Relaxed point defects in TaVB3 (Cmcm)

Each is one defect in a periodic cell, named by the atoms that it adds and removes. Nearby atoms may have rearranged, and its site needn't be the most stable one. Unless it was free, the lattice is the bulk crystal's, which may come from another functional.

Lu in place of one Ta atom (B54LuTa17V18), relaxed in r2SCAN:
90
Lattice="-9.5743 0 0 3.1914 0 -9.146 4.7872 -9.3562 0" pbc="T T T"
Lu -1.596 -8.002 -8.384
Ta 1.611 -7.995 -8.385
Ta 4.772 -7.995 -8.382
B -3.211 -6.119 -8.383
B 0.02 -6.119 -8.385
B 3.191 -6.118 -8.384
V -3.194 -3.843 -8.384
V 0.002 -3.843 -8.384
V 3.191 -3.834 -8.384
B -4.781 -2.279 -8.384
B -1.596 -2.285 -8.384
B 1.589 -2.279 -8.383
B -4.766 -0.463 -8.384
B -1.596 -0.453 -8.384
B 1.574 -0.463 -8.383
B 0.023 -8.914 -6.852
B 3.192 -8.909 -6.855
B 0.022 -7.071 -6.85
B 3.192 -7.072 -6.856
V 1.609 -5.506 -6.852
V 4.774 -5.506 -6.852
B -4.785 -3.23 -6.86
B -1.596 -3.235 -6.86
B 1.593 -3.23 -6.859
Ta -6.383 -1.358 -6.858
Ta -3.182 -1.368 -6.856
Ta -0.009 -1.368 -6.855
B 6.36 -8.914 -6.849
B -3.213 -7.071 -6.848
V -1.596 -5.501 -6.846
Ta -1.593 -7.998 -5.33
Ta 1.603 -7.996 -5.33
Ta 4.778 -7.996 -5.322
B -3.198 -6.126 -5.334
B 0.006 -6.124 -5.336
B 3.191 -6.121 -5.33
V -3.191 -3.843 -5.332
V -0.001 -3.841 -5.33
V 3.191 -3.835 -5.339
B -4.784 -2.284 -5.336
B -1.596 -2.286 -5.332
B 1.592 -2.281 -5.333
B -4.779 -0.453 -5.335
B -1.596 -0.452 -5.332
B 1.588 -0.452 -5.333
B -3.191 -8.907 -3.811
B 0.005 -8.908 -3.814
B 3.187 -8.908 -3.808
B -3.191 -7.073 -3.811
B 0.005 -7.071 -3.815
B 3.187 -7.071 -3.807
V -4.789 -5.514 -3.806
V -1.594 -5.514 -3.815
V 1.596 -5.514 -3.811
B -4.787 -3.234 -3.812
B -1.596 -3.234 -3.809
B 1.596 -3.232 -3.811
Ta -6.382 -1.359 -3.813
Ta -3.191 -1.36 -3.811
Ta -0.001 -1.359 -3.809
Ta -1.587 -7.996 -2.3
Ta 1.588 -7.996 -2.292
Ta 4.785 -7.998 -2.292
B -3.185 -6.126 -2.288
B 0 -6.121 -2.291
B 3.185 -6.124 -2.285
V -6.382 -3.841 -2.291
V -3.192 -3.843 -2.29
V 0 -3.835 -2.282
B -4.787 -2.286 -2.29
B -1.598 -2.284 -2.285
B 1.599 -2.281 -2.288
B -7.971 -0.452 -2.288
B -4.787 -0.452 -2.289
B -1.604 -0.453 -2.286
B -3.168 -8.914 -0.772
B 0 -8.909 -0.766
B 3.169 -8.914 -0.77
B -3.17 -7.071 -0.774
B 0 -7.072 -0.766
B 3.17 -7.071 -0.772
V -4.787 -5.501 -0.775
V -1.583 -5.506 -0.769
V 1.582 -5.506 -0.769
B -4.787 -3.235 -0.762
B -1.598 -3.23 -0.762
B 1.598 -3.23 -0.763
Ta -6.373 -1.368 -0.766
Ta -3.201 -1.368 -0.766
Ta 0 -1.358 -0.764
